Relaxed point defects in Ba2Y2O5 (C2/m)

Each is one defect in a periodic cell, named by the atoms that it adds and removes. Nearby atoms may have rearranged, and its site needn't be the most stable one. Unless it was free, the lattice is the bulk crystal's, which may come from another functional.

One interstitial H atom (Ba8HO20Y8), relaxed in r2SCAN with the lattice free:
37
Lattice="12.2439 -0.0001 0.0873 8.3887 -4.3592 5.9511 -16.7775 0 -11.9022" pbc="T T T"
O -6.984 -0.001 -10.165
O -10.269 -0.011 -9.579
Y -4.745 -0.028 -9.369
Y -2.086 -2.199 -8.362
Y -8.21 -0.003 -8.332
O -8.815 -2.199 -8.159
O -2.686 -0.014 -8.122
O 0.169 -2.199 -7.469
O -5.947 -0.014 -7.527
Ba -6.702 -2.199 -6.16
Ba -0.543 -4.203 -6.01
Ba -0.543 -0.194 -6.01
O -2.26 -2.199 -5.855
O 3.842 -0.003 -5.842
Ba -3.952 -4.345 -5.724
Ba -3.952 -0.053 -5.724
Ba 2.242 -2.199 -5.641
O -4.701 -2.199 -4.307
O 1.404 -0.037 -4.214
O 4.272 -2.199 -3.643
O -1.88 -0.027 -3.628
Y -2.504 -2.199 -3.394
Y 3.644 -0.011 -3.418
Y 6.266 -2.199 -2.501
Y 0.178 -0.036 -2.381
O -0.488 -2.199 -2.194
O 5.703 -0.024 -2.171
O 2.442 -0.024 -1.576
O 8.409 -2.199 -1.446
H 7.122 -2.199 -0.289
Ba 1.682 -2.199 -0.144
O 6.208 -2.199 0.087
O 12.231 -0.035 0.109
Ba 10.522 -2.199 0.306
O 3.749 -2.199 1.656
O 12.676 -2.199 2.357
Y 5.937 -2.199 2.58

One interstitial Cl atom (Ba16ClO40Y16, net moment 1 μB), relaxed in r2SCAN with the lattice free:
73
Lattice="3.9607 8.6384 -5.9467 -3.9608 8.6382 5.9467 20.2857 0.0003 -11.9489" pbc="T T T"
O 21.742 8.645 -16.252
Y 20.501 8.649 -14.406
O 19.882 6.476 -14.23
O 19.84 10.801 -14.201
Ba 15.818 8.634 -12.05
O 20.25 4.302 -11.979
O 20.25 8.65 -11.979
Ba 18.618 6.476 -11.855
Ba 18.592 10.827 -11.845
O 17.813 4.341 -10.319
O 17.813 8.611 -10.319
O 17.781 12.945 -10.305
O 14.534 4.317 -9.686
O 14.534 8.636 -9.686
O 14.502 12.941 -9.653
Y 13.907 6.476 -9.485
Y 13.855 10.787 -9.468
Y 16.54 12.942 -8.459
Y 16.6 4.289 -8.448
Y 10.492 6.476 -8.45
Y 16.6 8.664 -8.448
Y 10.417 10.799 -8.43
O 9.789 8.642 -8.288
O 15.879 10.79 -8.254
O 15.936 6.476 -8.232
O 12.633 2.158 -7.612
O 12.639 6.476 -7.649
O 12.633 10.794 -7.612
O 12.625 15.114 -7.621
Ba 11.792 4.306 -6.084
Ba 11.792 8.646 -6.084
Ba 11.857 12.956 -6.104
O 10.152 2.16 -5.98
O 10.152 10.792 -5.98
O 10.173 15.115 -5.973
O 10.264 6.476 -5.882
Ba 14.554 6.476 -5.864
O 3.943 8.616 -5.908
Ba 14.631 10.763 -5.898
Ba 8.421 4.295 -5.839
Ba 8.421 8.657 -5.839
Ba 8.493 12.945 -5.844
O 7.693 15.114 -4.373
O 7.675 2.16 -4.336
O 7.637 6.476 -4.347
O 7.675 10.793 -4.336
O 10.542 8.649 -3.706
O 4.371 10.777 -3.688
O 4.328 6.476 -3.623
Y 3.694 4.314 -3.478
Y 9.9 6.476 -3.548
Y 3.694 8.638 -3.478
Y 9.894 10.804 -3.521
Y 3.681 12.843 -3.497
Y 6.448 6.476 -2.46
Y 6.456 10.791 -2.483
O 5.774 4.319 -2.283
O 5.774 8.633 -2.283
O 5.827 12.948 -2.341
Cl 3.742 15.115 -1.87
O 2.42 12.574 -1.686
O 2.481 4.344 -1.632
O 2.481 8.608 -1.632
Ba 1.771 6.476 -0.27
Ba 1.683 2.227 -0.111
Ba 1.683 10.726 -0.111
O -0.019 12.974 0.038
Ba 1.515 15.114 0.003
Ba 4.532 8.646 0.102
O 0.525 6.475 1.925
O 0.411 10.813 2.258
Y -0.28 8.747 2.45
O -1.541 9.017 4.26

One interstitial Fe atom (Ba16FeO40Y16, net moment 2 μB), relaxed in r2SCAN with the lattice free:
73
Lattice="3.9448 8.5741 -5.9488 -3.9448 8.5741 5.9489 20.2525 0.0001 -11.9209" pbc="T T T"
O 21.714 8.65 -16.273
O 19.914 6.436 -14.352
Y 20.513 8.59 -14.441
O 19.771 10.679 -14.158
Ba 18.691 6.436 -12.078
Ba 15.758 8.466 -12.038
O 20.213 0.06 -11.921
O 20.226 4.31 -11.926
O 20.226 8.562 -11.925
O 20.213 12.812 -11.921
Ba 18.535 2.227 -11.784
Ba 18.535 10.645 -11.784
Ba 18.543 15.01 -11.766
O 17.769 12.796 -10.324
O 17.695 4.515 -10.199
O 17.695 8.357 -10.199
Fe 17.314 6.436 -9.844
O 14.491 12.864 -9.692
O 14.458 4.282 -9.618
O 14.458 8.59 -9.618
Y 13.828 6.436 -9.455
Y 13.793 10.732 -9.452
Y 16.568 12.856 -8.492
Y 10.399 6.436 -8.422
Y 10.357 10.729 -8.409
Y 16.468 4.232 -8.323
Y 16.468 8.64 -8.323
O 15.914 6.436 -8.17
O 9.695 8.576 -8.212
O 15.826 10.767 -8.209
O 12.569 15.01 -7.721
O 12.596 2.117 -7.588
O 12.638 6.436 -7.589
O 12.596 10.755 -7.588
Ba 11.804 4.267 -6.11
Ba 11.804 8.605 -6.11
Ba 11.813 12.98 -6.089
O 10.056 15.01 -6.059
O 10.097 2.13 -5.983
O 10.133 6.436 -5.98
O 10.097 10.741 -5.983
Ba 8.427 4.267 -5.859
Ba 8.427 8.605 -5.859
Ba 8.454 12.861 -5.866
O 7.618 6.436 -4.411
O 7.629 2.14 -4.319
O 7.629 10.731 -4.319
O 7.684 15.01 -4.324
O 4.329 6.436 -3.746
O 10.546 8.582 -3.743
O 4.329 10.769 -3.693
Y 9.869 6.436 -3.61
Y 3.695 4.263 -3.513
Y 3.695 8.609 -3.513
Y 9.848 10.714 -3.503
Y 3.69 12.94 -3.471
Y 6.4 6.436 -2.542
Y 6.412 10.717 -2.46
O 5.727 4.29 -2.323
O 5.727 8.581 -2.323
O 5.75 12.87 -2.263
O 2.463 4.29 -1.661
O 2.463 8.582 -1.661
O 2.469 12.822 -1.611
Ba 1.673 15.01 -0.162
Ba 1.676 2.191 -0.094
Ba 1.743 6.436 -0.14
Ba 1.676 10.681 -0.094
Ba 4.509 8.585 0.083
O 0.558 6.436 2.235
O 0.384 10.677 2.256
Y -0.255 8.506 2.478
O -1.476 8.624 4.338

One interstitial B atom (BBa16O40Y16), relaxed in r2SCAN with the lattice free:
73
Lattice="4.0128 8.6592 -5.8663 -4.0128 8.6593 5.8662 -3.499 0.0002 23.4251" pbc="T T T"
O 2.538 8.666 -1.609
Ba 1.828 6.416 -0.267
Ba 1.828 10.917 -0.267
O 0.129 8.667 -0.079
O 0.001 4.328 0.004
O 0.001 13.005 0.004
O -0.022 0.007 0.137
O 0.607 6.464 2.134
O 0.607 10.869 2.134
Y 0.272 8.667 2.169
O 0.406 2.189 2.258
O 0.406 15.144 2.258
Y -0.171 4.371 2.43
Y -0.171 12.962 2.43
O 2.084 8.667 3.52
O -1.14 8.667 3.967
O -1.479 4.443 4.234
O -1.479 12.89 4.234
Ba -2.38 6.538 5.69
Ba -2.38 10.795 5.69
Ba 0.603 8.667 5.937
Ba 0.555 4.436 5.973
Ba 0.555 12.897 5.973
O -0.274 6.553 7.434
O -0.274 10.78 7.434
Y -4.242 8.667 8.318
Y -1.431 2.24 9.283
Y -1.499 6.54 9.288
Y -1.499 10.793 9.288
Y -1.431 15.093 9.283
O -2.157 4.37 9.493
O -2.169 8.667 9.512
O -2.157 12.963 9.493
O 0.803 6.582 10.128
O 0.803 10.751 10.128
O -1.768 2.15 11.705
O -1.716 6.532 11.718
Ba -0.028 8.667 11.692
O -1.716 10.801 11.718
O -1.768 15.183 11.705
Ba -3.459 8.667 11.887
O -4.252 6.393 13.286
O -4.252 10.94 13.286
O -1.353 4.293 13.924
O -1.353 13.04 13.924
O -1.622 8.667 13.962
Y -1.986 2.133 14.128
Y -2.099 6.405 14.127
Y -2.099 10.928 14.127
Y -1.986 15.201 14.128
O -0.168 6.449 15.446
O -0.168 10.884 15.446
Y -0.097 8.667 15.592
O -3.285 6.402 15.994
O -3.285 10.931 15.994
Ba -4.084 4.25 17.438
Ba -4.029 8.667 17.385
Ba -4.084 13.083 17.438
Ba -1.338 6.373 17.88
Ba -1.338 10.96 17.88
O -2.043 4.207 19.169
O -1.993 8.667 19.168
O -2.043 13.126 19.169
O -5.3 8.667 19.789
Y -3.316 4.29 20.996
Y -3.23 8.667 20.984
Y -3.316 13.044 20.996
O -3.874 6.478 21.155
O -3.874 10.856 21.155
Ba -5.114 6.487 23.539
Ba -5.114 10.846 23.539
O -5.543 8.667 25.188
B -5.754 8.667 26.555

One interstitial N atom (Ba16NO40Y16, net moment 1 μB), relaxed in r2SCAN with the lattice free:
73
Lattice="3.9402 8.6285 -5.8833 -3.9402 8.6285 5.8833 20.2583 0 -11.7696" pbc="T T T"
O 21.743 8.64 -16.106
Y 20.528 8.64 -14.249
O 19.863 6.493 -14.033
O 19.863 10.786 -14.033
Ba 15.79 8.64 -11.943
Ba 18.601 6.482 -11.664
Ba 18.601 10.797 -11.664
O 17.811 4.301 -10.191
O 17.81 8.64 -10.187
O 17.811 12.978 -10.191
N 14.455 8.64 -9.615
O 14.506 4.3 -9.524
O 14.506 12.979 -9.524
Y 13.804 6.39 -9.304
Y 13.804 10.89 -9.304
Y 16.593 4.314 -8.34
Y 10.366 6.451 -8.322
O 14.024 8.64 -8.321
Y 16.683 8.64 -8.281
Y 10.366 10.829 -8.322
Y 16.593 12.965 -8.34
O 15.961 6.48 -8.189
O 9.737 8.64 -8.16
O 15.961 10.799 -8.189
O 12.636 2.116 -7.51
O 12.558 6.275 -7.485
O 12.558 11.004 -7.485
O 12.636 15.163 -7.51
Ba 11.851 8.64 -6.1
Ba 11.838 4.277 -6.013
Ba 11.838 13.002 -6.013
O 10.112 2.175 -5.939
O 10.124 6.492 -5.91
O 4.028 8.64 -5.892
O 10.124 10.787 -5.91
O 10.112 15.104 -5.939
Ba 8.461 4.327 -5.794
Ba 14.653 6.501 -5.824
Ba 8.458 8.64 -5.784
Ba 14.653 10.778 -5.824
Ba 8.461 12.952 -5.794
O 7.673 2.167 -4.279
O 7.67 6.478 -4.29
O 7.67 10.801 -4.29
O 7.673 15.112 -4.279
O 4.385 6.485 -3.674
O 10.604 8.64 -3.701
O 4.385 10.794 -3.674
Y 3.719 4.338 -3.488
Y 9.914 6.501 -3.483
Y 3.739 8.64 -3.496
Y 9.914 10.778 -3.483
Y 3.719 12.942 -3.488
Y 6.432 6.485 -2.448
Y 6.432 10.794 -2.448
O 5.759 4.337 -2.276
O 5.777 8.64 -2.277
O 5.759 12.942 -2.276
O 2.503 4.34 -1.633
O 2.502 8.64 -1.649
O 2.503 12.939 -1.633
Ba 1.727 2.196 -0.132
Ba 1.719 6.488 -0.148
Ba 1.719 10.791 -0.148
Ba 1.727 15.083 -0.132
O 0.03 4.32 -0.032
O 0.043 8.64 -0.01
O 0.03 12.959 -0.032
Ba 4.507 8.64 0.086
O 0.438 6.474 2.216
O 0.438 10.806 2.216
Y -0.183 8.64 2.391
O -1.422 8.64 4.243

One interstitial F atom (Ba16FO40Y16), relaxed in r2SCAN with the lattice free:
73
Lattice="3.9016 8.6158 -5.9071 -3.9016 8.6157 5.9071 20.1104 0.0001 -11.7842" pbc="T T T"
O 21.556 8.599 -16.089
Y 20.318 8.596 -14.245
O 19.648 6.448 -14.062
O 19.694 10.767 -14.066
Ba 15.626 8.626 -11.933
O 20.073 8.584 -11.855
O 20.073 12.951 -11.855
O 20.089 4.308 -11.79
Ba 18.421 2.151 -11.657
Ba 18.419 6.479 -11.669
Ba 18.454 10.767 -11.687
Ba 18.419 15.055 -11.669
O 17.654 4.319 -10.182
O 17.646 8.649 -10.188
O 17.646 12.885 -10.188
O 14.348 8.621 -9.565
O 14.348 12.914 -9.565
O 14.372 4.319 -9.533
Y 13.704 6.458 -9.364
Y 13.68 10.767 -9.346
Y 16.417 4.322 -8.338
Y 10.265 6.461 -8.347
Y 16.411 8.604 -8.342
Y 10.179 10.767 -8.339
Y 16.411 12.93 -8.342
O 15.746 6.471 -8.155
O 9.623 8.599 -8.16
O 15.753 10.767 -8.124
O 12.483 2.151 -7.489
O 12.489 6.443 -7.515
O 12.47 10.767 -7.508
O 12.489 15.091 -7.515
F 7.945 10.767 -7.261
Ba 11.725 4.292 -6.026
Ba 11.733 8.611 -6.017
Ba 11.733 12.923 -6.017
O 10.016 2.151 -5.912
O 10.042 6.454 -5.899
O 16.187 8.61 -5.883
O 10.042 15.08 -5.899
Ba 8.357 4.311 -5.77
Ba 8.357 8.659 -5.773
Ba 8.357 12.875 -5.773
O 10.234 10.767 -5.743
O 7.572 2.151 -4.27
O 7.583 6.455 -4.283
O 7.583 15.08 -4.283
O 7.614 10.767 -4.248
O 4.306 6.436 -3.666
O 4.313 10.767 -3.665
O 10.47 8.599 -3.625
Y 9.803 6.46 -3.456
Y 3.667 8.601 -3.473
Y 3.667 12.933 -3.473
Y 3.659 4.272 -3.432
Y 9.846 10.767 -3.435
Y 6.364 6.458 -2.44
Y 6.357 10.767 -2.448
O 5.722 4.319 -2.252
O 5.703 8.611 -2.25
O 5.703 12.924 -2.25
O 2.37 4.443 -1.649
O 2.448 8.596 -1.633
O 2.448 12.938 -1.633
Ba 1.695 2.151 -0.19
Ba 1.709 10.767 -0.198
Ba 1.674 6.473 -0.131
Ba 1.674 15.061 -0.131
Ba 4.455 8.607 0.137
O 0.457 10.767 2.001
O 0.404 6.483 2.241
Y -0.243 8.647 2.475
O -1.532 8.476 4.258
